Relaxed structures from a DFT study of an O vacancy in a stack of monoclinic HfO2(001) between TaC(001) electrodes

They can include metastable forms and reference structures, such as a clean host or a free molecule. Learned potentials proposed many of the starting structures, and made any amorphous part.

A periodic cell (C65Hf60O119Ta65), relaxed in r2SCAN:
309
Lattice="11.465 0 0 0.1213 11.555 0 0.0955 0.932 28.1631" pbc="T T T"
C 9.127 0.087 0.035
Ta 11.263 0.483 0.038
C 10.843 2.735 0.018
C 3.799 3.582 0.008
C 8.286 4.51 0.045
C 10.07 7.162 -0.003
Ta 9.696 9.396 0.03
Ta 2.474 10.399 0.04
Ta 7.116 11.248 0.044
Ta 4.241 1.502 0.082
Ta 8.746 2.365 0.079
Ta 1.547 3.139 0.082
Ta 6.092 4.019 0.087
Ta 7.934 6.672 0.068
Ta 0.671 7.564 0.081
Ta 10.485 4.976 0.213
Ta 5.576 6.326 2.115
C 5.222 8.495 2.141
Ta 7.384 8.979 2.128
Ta 4.784 10.654 2.108
C 11.307 0.501 2.228
Ta 2.049 0.953 2.189
C 4.268 1.383 2.205
Ta 6.526 1.811 2.189
C 1.621 3.165 2.238
Ta 3.875 3.629 2.249
C 6.045 4.066 2.243
Ta 1.268 5.41 2.245
C 3.425 5.825 2.194
C 7.834 6.733 2.219
C 0.804 7.611 2.217
C 9.626 9.398 2.212
Ta 0.396 9.83 2.235
C 2.589 10.286 2.182
C 6.998 11.162 2.196
Ta 9.096 0.086 2.253
C 8.679 2.284 2.264
Ta 10.835 2.694 2.262
Ta 8.219 4.474 2.294
C 10.471 4.954 2.264
Ta 10.043 7.19 2.273
Ta 3.031 8.04 2.261
C 2.055 0.947 4.419
Ta 4.275 1.385 4.399
C 6.476 1.832 4.435
Ta 1.609 3.153 4.434
C 3.84 3.607 4.446
Ta 6.049 4.081 4.445
Ta 3.437 5.812 4.415
C 5.632 6.283 4.421
Ta 7.832 6.737 4.426
C 3.01 8.049 4.384
Ta 5.253 8.492 4.424
C 7.434 8.949 4.417
Ta 9.636 9.382 4.446
C 0.384 9.839 4.422
Ta 2.6 10.305 4.424
C 4.803 10.715 4.363
Ta 7 11.151 4.404
C 9.229 11.622 4.447
Ta 11.329 0.509 4.45
Ta 8.675 2.287 4.473
C 10.89 2.724 4.496
C 8.264 4.507 4.461
Ta 10.486 4.955 4.453
C 1.214 5.379 4.456
C 10.052 7.172 4.48
Ta 0.776 7.603 4.451
C 4.265 1.385 6.631
C 6.043 4.056 6.649
Ta 8.261 4.508 6.631
Ta 3.027 8.004 6.577
C 5.231 8.498 6.634
C 9.642 9.399 6.647
Ta 0.348 9.833 6.613
C 2.604 10.266 6.631
Ta 4.857 10.703 6.616
C 7.022 11.172 6.614
Ta 9.211 11.602 6.649
C 11.328 0.5 6.682
Ta 2.095 1.001 6.655
Ta 6.442 1.826 6.685
C 8.681 2.283 6.666
C 1.638 3.166 6.693
Ta 3.816 3.624 6.65
C 10.472 4.955 6.701
Ta 1.235 5.361 6.681
C 3.427 5.825 6.671
Ta 5.638 6.286 6.72
C 7.84 6.723 6.651
Ta 10.009 7.184 6.711
C 0.791 7.604 6.665
Ta 7.463 8.963 6.728
Ta 10.906 2.722 6.774
Ta 2.596 10.192 8.687
Ta 11.402 0.496 8.819
Ta 4.211 1.294 8.809
Ta 8.698 2.293 8.81
C 3.824 3.601 8.847
Ta 6.012 3.996 8.798
C 8.255 4.496 8.831
Ta 7.842 6.583 8.824
Ta 0.824 7.611 8.812
C 3.009 8.03 8.813
Ta 5.2 8.568 8.79
Ta 9.717 9.511 8.809
C 0.424 9.837 8.84
Ta 7.026 11.261 8.787
C 2.109 0.937 8.898
C 6.452 1.849 8.919
Ta 1.655 3.2 8.898
Ta 10.489 4.936 8.859
Ta 3.395 5.857 8.876
C 4.799 10.699 8.878
C 9.263 11.643 8.884
C 1.22 5.389 8.968
C 5.635 6.248 8.973
C 9.995 7.149 9.003
C 7.473 9.02 8.957
C 10.872 2.718 9.167
O 4.371 1.45 10.932
O 7.791 6.522 10.925
O 0.271 7.725 10.911
O 5.676 8.412 10.943
O 8.376 2.433 10.97
O 3.685 5.682 11.046
O 9.664 9.688 11.005
O 7.041 11.377 11.036
O 0.952 11.637 11.008
Hf 6.377 1.878 11.115
O 1.719 2.951 11.136
O 6.013 4.003 11.122
Hf 5.763 6.029 11.142
Hf 7.533 9.455 11.155
O 10.284 5.048 11.296
O 2.963 8.732 11.295
Hf 10.16 3.004 11.416
Hf 9.781 7 11.361
Hf 2.536 1.052 11.666
Hf 10.964 10.839 12.03
Hf 2.683 4.373 12.237
Hf 1.557 7.932 12.322
O 10.285 1.174 12.411
Hf 4.515 9.111 12.432
O 8.441 8.251 12.572
O 3.619 10.926 12.645
O 1.677 6.005 12.785
O 3.261 2.5 13.207
O 5.442 7.218 13.211
O 0.805 9.633 13.206
O 6.409 9.812 13.318
O 1.506 0.643 13.544
O 9.236 3.154 13.485
O 11.031 7.314 13.513
O 6.013 1.555 13.555
O 4.197 4.84 13.646
O 1.084 3.877 13.819
O 8.151 6.08 13.938
O 3.233 8.467 13.922
O 10.173 10.781 13.959
Hf 7.33 7.875 14.199
Hf 9.554 1.257 14.36
Hf 4.928 3.104 14.427
Hf 2.488 10.553 14.402
Hf 0.437 5.728 14.495
Hf 6.277 11.351 14.713
Hf 1.71 2.242 14.794
Hf 4.155 6.644 14.828
Hf 10.859 9.033 14.843
Hf 8.519 4.434 14.875
O 11.198 1.793 15.242
O 6.568 3.99 15.217
O 4.322 11.054 15.197
O 2.105 6.339 15.324
O 8.909 8.623 15.258
O 8.172 11.762 15.5
O 10.478 4.762 15.711
O 3.594 2.464 15.809
O 5.997 7.015 15.796
O 1.314 9.405 15.794
O 6.627 9.604 16.047
O 8.916 2.561 16.086
O 11.298 7.21 16.149
O 2.109 11.866 16.108
O 4.354 4.979 16.239
O 5.813 1.027 16.459
O 1.324 3.295 16.619
O 3.698 7.868 16.556
O 10.512 10.125 16.632
O 8.233 5.443 16.741
Hf 10.777 2.894 17.042
Hf 8.502 9.77 16.987
Hf 6.219 5.189 17.11
Hf 1.716 7.525 17.067
Hf 3.983 12.105 17.053
Hf 7.561 1.584 17.355
Hf 5.411 8.515 17.407
Hf 3.06 3.926 17.496
Hf 9.961 6.22 17.466
Hf 0.804 10.806 17.451
O 11.238 1.066 17.801
O 8.979 7.986 17.834
O 4.497 10.333 17.849
O 6.688 3.37 17.879
O 2.181 5.752 17.927
O 8.59 11.47 18.271
O 3.913 2.192 18.399
O 10.857 4.531 18.393
O 6.286 6.824 18.443
O 1.735 9.135 18.435
O 9.301 2.471 18.67
O 7.074 9.393 18.681
O 2.512 11.667 18.701
O 4.78 4.731 18.836
O 0.176 7.092 18.776
O 6.505 1.229 19.202
O 4.313 8.181 19.217
O 2 3.601 19.297
O 11.273 10.524 19.296
O 8.94 5.92 19.364
Hf 10.153 0.746 19.612
Hf 5.655 3.037 19.725
Hf 1.113 5.424 19.712
Hf 7.967 7.716 19.694
Hf 3.41 9.986 19.683
Hf 2.429 1.752 20.042
Hf 9.389 4.081 20.053
Hf 4.836 6.435 20.116
Hf 0.225 8.72 20.143
Hf 7.117 11.014 20.059
O 0.411 1.469 20.412
O 9.677 8.534 20.396
O 5.133 10.674 20.507
O 7.404 3.658 20.562
O 2.857 6.048 20.553
O 8.993 11.273 20.935
O 4.306 2.047 20.987
O 11.269 4.363 21.007
O 6.721 6.645 21.081
O 2.12 9.013 21.096
O 9.609 2.182 21.266
O 7.379 9.157 21.306
O 2.855 11.467 21.337
O 0.623 6.816 21.407
O 5.192 4.446 21.556
O 4.441 7.616 21.797
O 2.044 2.761 21.881
O 6.746 12.172 21.91
O 9.066 4.914 21.995
O 11.291 9.721 22.034
Hf 11.494 2.457 22.277
Hf 9.244 9.467 22.285
Hf 4.755 11.757 22.322
Hf 7.102 4.771 22.372
Hf 2.522 7.156 22.364
Hf 8.311 1.448 22.662
Hf 3.718 3.403 22.674
Hf 10.847 5.703 22.72
O 9.686 7.446 22.756
Hf 6.152 8.133 22.776
Hf 1.6 10.498 22.753
O 3.163 5.367 23.145
O 0.597 12.254 23.118
O 5.354 10.074 23.289
O 7.251 3.064 23.526
O 4.579 1.795 23.592
O 0.26 4.014 23.591
O 9.093 11.283 23.551
O 6.973 6.37 23.693
O 2.454 8.816 23.766
O 9.95 2.144 23.863
O 7.896 8.977 23.909
O 3.208 11.354 23.979
O 1.082 6.626 24.063
O 4.86 7.812 24.328
O 2.82 3.253 24.567
O 9.87 5.385 24.615
Hf 8.867 7.116 24.637
O 0.637 10.335 24.668
Hf 10.736 11.807 24.808
Hf 2.288 5.168 25.024
Hf 4.143 9.71 24.974
O 10.371 8.178 25.244
Hf 0.776 8.415 25.185
Hf 3.312 1.401 25.371
Hf 10.631 3.551 25.429
Hf 7.698 10.312 25.691
O 7.218 12.239 25.834
Hf 6.763 2.835 25.864
Hf 5.714 6.803 25.873
O 5.923 9.309 25.936
O 11.325 1.648 26.015
O 6.203 4.848 26.006
O 3.6 6.281 26.003
O 8.752 3.216 26.122
O 0.931 4.318 26.144
O 9.657 10.638 26.07
O 4.787 2.336 26.152
O 7.694 7.461 26.166
C 4.186 11.104 26.736
C 2.17 1.869 27.942
C 4.876 11.643 27.936
Ta 5.445 9.483 28.024
C 7.57 9.92 28.003
C 6.623 2.79 28.114
C 1.287 6.334 28.13
C 5.66 7.196 28.062
C 0.498 10.753 28.094
Ta 3.449 6.531 28.158
